Relaxed structures from a DFT study of O3 adsorbed on α-cristobalite SiO2(101) with 4.9 single silanols per nm²

They can include metastable forms and reference structures, such as a clean host or a free molecule. Learned potentials proposed many of the starting structures, and made any amorphous part.

A slab (H16O67Si32), relaxed in r2SCAN+rVV10 with the first 40 atoms held:
115
Lattice="12.8567 0 0 -2.0524 12.6918 0 0 0 25" pbc="T T F"
H 7.08 2.814 5
H 3.353 5.987 5
H -0.375 9.16 5
H 8.755 12.333 5
H 1.73 0.184 5.474
H 10.859 3.357 5.474
H 7.132 6.53 5.474
H 3.405 9.703 5.474
O 5.86 1.102 6.332
O 2.133 4.275 6.332
O 11.262 7.448 6.332
O 7.535 10.621 6.332
Si 6.589 2.542 6.355
Si 2.862 5.715 6.355
Si -0.866 8.888 6.355
Si 8.264 12.061 6.355
Si 2.254 0.294 6.843
O 9.267 0.518 6.773
Si 11.383 3.467 6.843
O 5.539 3.691 6.773
Si 7.656 6.64 6.843
O 1.812 6.864 6.773
Si 3.929 9.813 6.843
O 10.941 10.037 6.773
O 0 2.816 6.898
O 9.129 5.989 6.898
O 5.402 9.162 6.898
O 1.675 12.335 6.898
Si 5.232 0.017 7.345
O 2.383 1.84 7.29
Si 1.505 3.19 7.345
O 11.512 5.013 7.29
Si 10.634 6.363 7.345
O 7.785 8.186 7.29
Si 6.907 9.536 7.345
O 4.058 11.358 7.29
O 7.806 2.577 7.414
O 4.078 5.75 7.414
O 0.351 8.923 7.414
O 9.48 12.096 7.414
Si 10.775 11.238 7.846
Si 9.108 1.72 7.852
O 10.409 2.676 7.862
Si 5.378 4.892 7.854
O 6.68 5.847 7.863
Si 1.649 8.065 7.855
O 2.953 9.018 7.864
O -0.773 12.187 7.867
O 5.261 0.623 8.84
O 1.534 3.829 8.825
O 10.675 7.012 8.818
O 6.922 10.167 8.831
O 10.53 10.663 9.335
O 8.935 1.157 9.355
O 5.189 4.324 9.355
O 1.439 7.507 9.357
O 0.131 2.114 10.23
O 9.211 5.325 10.194
Si 9.997 6.74 10.248
Si 4.623 0.375 10.3
Si 0.88 3.551 10.268
O 5.474 8.508 10.259
Si 6.267 9.922 10.283
O 1.779 11.652 10.296
O 3.606 1.589 10.623
O -0.165 4.731 10.618
O 8.971 7.937 10.585
O 5.266 11.136 10.637
Si 9.419 1.373 10.887
Si 5.67 4.529 10.89
Si 1.915 7.679 10.896
Si 11.042 10.833 10.856
O -0.349 10.178 11.013
O 10.89 0.758 11.13
O 7.148 3.927 11.12
O 3.393 7.071 11.097
O 9.538 2.94 11.268
O 5.774 6.092 11.282
O 2.011 9.232 11.338
O -1.667 12.385 11.278
O 5.777 0.388 11.428
Si 12.444 1.095 11.375
O 2.043 3.579 11.391
Si 8.693 4.31 11.353
O 11.152 6.743 11.38
Si 4.928 7.465 11.38
O 7.438 9.911 11.399
Si 1.168 10.61 11.373
Si 8.751 9.041 11.749
O 8.367 0.609 11.835
Si 3.368 2.723 11.755
O 4.632 3.727 11.839
Si -0.395 5.868 11.751
O 0.884 6.853 11.832
O 10.025 10.042 11.838
Si 5.08 12.262 11.797
O -0.173 1.786 12.833
O 8.911 5.042 12.798
O 1.274 11.36 12.813
O 5.063 8.143 12.852
H 0.737 1.76 13.159
O 3.018 2.012 13.179
H 9.808 4.986 13.157
O -0.757 5.159 13.172
H 8.664 7.349 13.206
H 5.952 8.237 13.213
O 8.482 8.297 13.17
H -0.405 4.276 13.326
H 4.547 10.74 13.34
O 4.987 11.591 13.263
H 3.462 1.178 13.366
H 0.702 11.015 13.511
O -0.532 8.635 13.693
O -1.358 9.35 14.304
O -1.062 10.567 14.481

A slab (H16O67Si32), relaxed in r2SCAN+rVV10 with the first 40 atoms held:
115
Lattice="12.8567 0 0 -2.0524 12.6918 0 0 0 25" pbc="T T F"
H 7.08 2.814 5
H 3.353 5.987 5
H -0.375 9.16 5
H 8.755 12.333 5
H 1.73 0.184 5.474
H 10.859 3.357 5.474
H 7.132 6.53 5.474
H 3.405 9.703 5.474
O 5.86 1.102 6.332
O 2.133 4.275 6.332
O 11.262 7.448 6.332
O 7.535 10.621 6.332
Si 6.589 2.542 6.355
Si 2.862 5.715 6.355
Si -0.866 8.888 6.355
Si 8.264 12.061 6.355
Si 2.254 0.294 6.843
O 9.267 0.518 6.773
Si 11.383 3.467 6.843
O 5.539 3.691 6.773
Si 7.656 6.64 6.843
O 1.812 6.864 6.773
Si 3.929 9.813 6.843
O 10.941 10.037 6.773
O 0 2.816 6.898
O 9.129 5.989 6.898
O 5.402 9.162 6.898
O 1.675 12.335 6.898
Si 5.232 0.017 7.345
O 2.383 1.84 7.29
Si 1.505 3.19 7.345
O 11.512 5.013 7.29
Si 10.634 6.363 7.345
O 7.785 8.186 7.29
Si 6.907 9.536 7.345
O 4.058 11.358 7.29
O 7.806 2.577 7.414
O 4.078 5.75 7.414
O 0.351 8.923 7.414
O 9.48 12.096 7.414
Si 9.106 1.717 7.852
O 10.406 2.675 7.863
Si 5.377 4.892 7.853
O 6.68 5.848 7.863
Si 1.651 8.065 7.854
O 2.953 9.021 7.863
Si 10.78 11.239 7.853
O -0.774 12.194 7.863
O 5.247 0.659 8.825
O 1.524 3.837 8.821
O 10.649 7.005 8.824
O 6.922 10.18 8.823
O 8.921 1.123 9.343
O 5.183 4.325 9.354
O 1.461 7.494 9.354
O 10.593 10.672 9.355
O 0.047 2.197 10.242
O 5.447 8.536 10.24
Si 4.568 0.434 10.266
Si 0.841 3.609 10.259
O 9.164 5.385 10.262
Si 9.968 6.788 10.266
Si 6.238 9.949 10.26
O 1.721 11.714 10.254
O 3.562 1.652 10.593
O -0.17 4.827 10.58
O 8.97 8.016 10.586
O 5.221 11.161 10.585
Si 9.385 1.367 10.878
Si 5.649 4.547 10.89
Si 1.92 7.716 10.893
Si 11.053 10.9 10.893
O 7.118 3.943 11.143
O 10.854 0.766 11.158
O 9.498 2.943 11.188
O 3.39 7.112 11.159
O -0.337 10.287 11.161
O 5.764 6.115 11.258
O 2.035 9.284 11.256
O -1.679 12.468 11.254
O 5.73 0.454 11.395
Si 12.4 1.154 11.383
O 1.998 3.63 11.39
Si 8.666 4.309 11.379
O 11.128 6.805 11.395
Si 4.938 7.494 11.383
O 7.392 9.975 11.394
Si 1.211 10.665 11.389
Si 3.322 2.771 11.744
Si -0.408 5.936 11.739
Si 8.725 9.126 11.742
Si 5.001 12.281 11.736
O 8.331 0.578 11.823
O 4.591 3.768 11.837
O 0.861 6.934 11.838
O 9.987 10.132 11.838
O -0.219 1.839 12.844
O 5.178 8.181 12.842
O 8.922 4.951 12.858
O 1.449 11.337 12.854
O -0.763 5.195 13.146
H 0.687 1.792 13.18
O 2.964 2.049 13.159
H 9.839 4.914 13.165
H 6.084 8.132 13.177
O 8.373 8.399 13.157
H 2.355 11.296 13.189
O 4.67 11.563 13.161
H -0.383 4.323 13.304
H 5.047 10.691 13.318
H 3.39 1.209 13.358
H 8.815 7.569 13.362
O 7.381 2.446 13.754
O 9.466 2.107 14.191
O 8.264 2.067 14.567

A slab (H16O67Si32), relaxed in r2SCAN+rVV10 with the first 40 atoms held:
115
Lattice="12.8567 0 0 -2.0524 12.6918 0 0 0 25" pbc="T T F"
H 7.08 2.814 5
H 3.353 5.987 5
H -0.375 9.16 5
H 8.755 12.333 5
H 1.73 0.184 5.474
H 10.859 3.357 5.474
H 7.132 6.53 5.474
H 3.405 9.703 5.474
O 5.86 1.102 6.332
O 2.133 4.275 6.332
O 11.262 7.448 6.332
O 7.535 10.621 6.332
Si 6.589 2.542 6.355
Si 2.862 5.715 6.355
Si -0.866 8.888 6.355
Si 8.264 12.061 6.355
Si 2.254 0.294 6.843
O 9.267 0.518 6.773
Si 11.383 3.467 6.843
O 5.539 3.691 6.773
Si 7.656 6.64 6.843
O 1.812 6.864 6.773
Si 3.929 9.813 6.843
O 10.941 10.037 6.773
O 0 2.816 6.898
O 9.129 5.989 6.898
O 5.402 9.162 6.898
O 1.675 12.335 6.898
Si 5.232 0.017 7.345
O 2.383 1.84 7.29
Si 1.505 3.19 7.345
O 11.512 5.013 7.29
Si 10.634 6.363 7.345
O 7.785 8.186 7.29
Si 6.907 9.536 7.345
O 4.058 11.358 7.29
O 7.806 2.577 7.414
O 4.078 5.75 7.414
O 0.351 8.923 7.414
O 9.48 12.096 7.414
Si 1.646 8.064 7.849
Si 9.106 1.719 7.855
O 10.408 2.674 7.864
Si 5.377 4.894 7.856
O 6.682 5.846 7.863
O 2.953 9.015 7.865
Si 10.781 11.239 7.852
O -0.774 12.195 7.863
O 5.256 0.653 8.826
O 1.532 3.831 8.823
O 10.666 7.004 8.821
O 6.933 10.149 8.839
O 1.4 7.488 9.337
O 8.915 1.159 9.36
O 5.183 4.348 9.366
O 10.599 10.669 9.352
O 0.074 2.155 10.22
O 9.204 5.327 10.217
O 1.765 11.658 10.236
Si 4.59 0.39 10.266
Si 0.856 3.573 10.258
Si 9.989 6.746 10.255
O 5.463 8.492 10.257
Si 6.269 9.897 10.286
O 3.565 1.591 10.604
O -0.17 4.772 10.594
O 8.968 7.95 10.584
O 5.267 11.121 10.616
Si 9.383 1.361 10.899
Si 5.644 4.535 10.909
Si 1.905 7.669 10.862
Si 11.07 10.876 10.888
O 3.375 7.031 11.015
O 10.859 0.761 11.14
O 7.124 3.939 11.139
O -0.315 10.269 11.141
O 9.489 2.924 11.295
O 5.745 6.09 11.347
O 2.046 9.229 11.261
O -1.676 12.441 11.273
O 5.751 0.412 11.392
Si 12.408 1.131 11.372
O 2.014 3.585 11.388
Si 8.671 4.312 11.372
O 11.142 6.76 11.388
Si 4.887 7.46 11.373
O 7.422 9.892 11.424
Si 1.238 10.621 11.375
Si 3.332 2.719 11.746
Si -0.399 5.89 11.746
O 8.338 0.562 11.84
O 4.603 3.714 11.837
O 0.874 6.884 11.832
Si 8.771 9.058 11.753
O 10.01 10.092 11.822
Si 5.022 12.246 11.756
O -0.218 1.838 12.825
O 8.89 5.044 12.817
O 4.948 8.199 12.816
O 1.48 11.306 12.835
H 0.686 1.788 13.167
O 2.977 1.999 13.164
H 9.791 5.002 13.169
O -0.751 5.158 13.157
H 8.672 7.342 13.177
O 8.593 8.305 13.184
H 2.387 11.258 13.169
O 4.671 11.532 13.175
H 3.352 1.126 13.326
H -0.414 4.264 13.288
H 5.089 10.681 13.357
H 5.616 7.964 13.473
O 6.828 9.998 14.78
O 6.658 7.886 15.172
O 7.104 9.018 15.509

A slab (H16O67Si32), relaxed in r2SCAN+rVV10 with the first 40 atoms held:
115
Lattice="12.8567 0 0 -2.0524 12.6918 0 0 0 25" pbc="T T F"
H 7.08 2.814 5
H 3.353 5.987 5
H -0.375 9.16 5
H 8.755 12.333 5
H 1.73 0.184 5.474
H 10.859 3.357 5.474
H 7.132 6.53 5.474
H 3.405 9.703 5.474
O 5.86 1.102 6.332
O 2.133 4.275 6.332
O 11.262 7.448 6.332
O 7.535 10.621 6.332
Si 6.589 2.542 6.355
Si 2.862 5.715 6.355
Si -0.866 8.888 6.355
Si 8.264 12.061 6.355
Si 2.254 0.294 6.843
O 9.267 0.518 6.773
Si 11.383 3.467 6.843
O 5.539 3.691 6.773
Si 7.656 6.64 6.843
O 1.812 6.864 6.773
Si 3.929 9.813 6.843
O 10.941 10.037 6.773
O 0 2.816 6.898
O 9.129 5.989 6.898
O 5.402 9.162 6.898
O 1.675 12.335 6.898
Si 5.232 0.017 7.345
O 2.383 1.84 7.29
Si 1.505 3.19 7.345
O 11.512 5.013 7.29
Si 10.634 6.363 7.345
O 7.785 8.186 7.29
Si 6.907 9.536 7.345
O 4.058 11.358 7.29
O 7.806 2.577 7.414
O 4.078 5.75 7.414
O 0.351 8.923 7.414
O 9.48 12.096 7.414
Si 9.105 1.718 7.854
O 10.407 2.674 7.864
Si 5.378 4.893 7.854
O 6.68 5.848 7.863
Si 1.651 8.063 7.852
O 2.952 9.02 7.863
Si 10.779 11.238 7.853
O -0.775 12.193 7.863
O 5.249 0.659 8.824
O 1.522 3.833 8.823
O 10.648 7.006 8.824
O 6.927 10.183 8.821
O 1.465 7.469 9.343
O 8.914 1.148 9.354
O 5.189 4.329 9.356
O 10.582 10.672 9.354
O 0.053 2.181 10.24
O 5.458 8.533 10.237
Si 4.57 0.435 10.266
Si 0.84 3.597 10.261
O 9.185 5.359 10.251
Si 9.974 6.774 10.266
Si 6.246 9.948 10.259
O 1.717 11.721 10.257
O 3.567 1.659 10.59
O -0.18 4.805 10.588
O 8.962 7.987 10.598
O 5.231 11.161 10.583
Si 9.375 1.364 10.893
Si 5.652 4.55 10.894
Si 1.931 7.708 10.878
Si 11.051 10.889 10.89
O -0.335 10.286 11.136
O 10.847 0.762 11.154
O 7.12 3.939 11.155
O 3.402 7.11 11.152
O 2.042 9.283 11.196
O 9.489 2.931 11.263
O 5.775 6.117 11.264
O -1.691 12.455 11.266
O 5.73 0.452 11.395
Si 12.393 1.144 11.383
O 1.995 3.624 11.394
Si 8.668 4.315 11.387
O 11.137 6.796 11.393
Si 4.947 7.496 11.382
O 7.404 9.971 11.389
Si 1.212 10.651 11.376
Si 3.326 2.772 11.743
Si -0.399 5.928 11.736
Si 8.726 9.11 11.746
Si 4.997 12.273 11.741
O 8.319 0.577 11.836
O 4.589 3.776 11.838
O 0.88 6.914 11.822
O 9.997 10.104 11.836
O -0.229 1.835 12.841
O 5.181 8.189 12.839
O 8.903 4.992 12.851
O 1.463 11.299 12.853
O 4.643 11.533 13.149
H 0.676 1.791 13.179
O 2.977 2.046 13.159
H 9.809 4.951 13.187
O -0.732 5.212 13.162
H 6.085 8.139 13.181
O 8.367 8.392 13.162
H 2.378 11.257 13.166
H 3.4 1.202 13.347
H -0.363 4.336 13.317
H 5.015 10.656 13.3
H 8.786 7.548 13.359
O -0.109 8.788 13.749
O 1.972 8.448 14.205
O 0.767 8.411 14.57
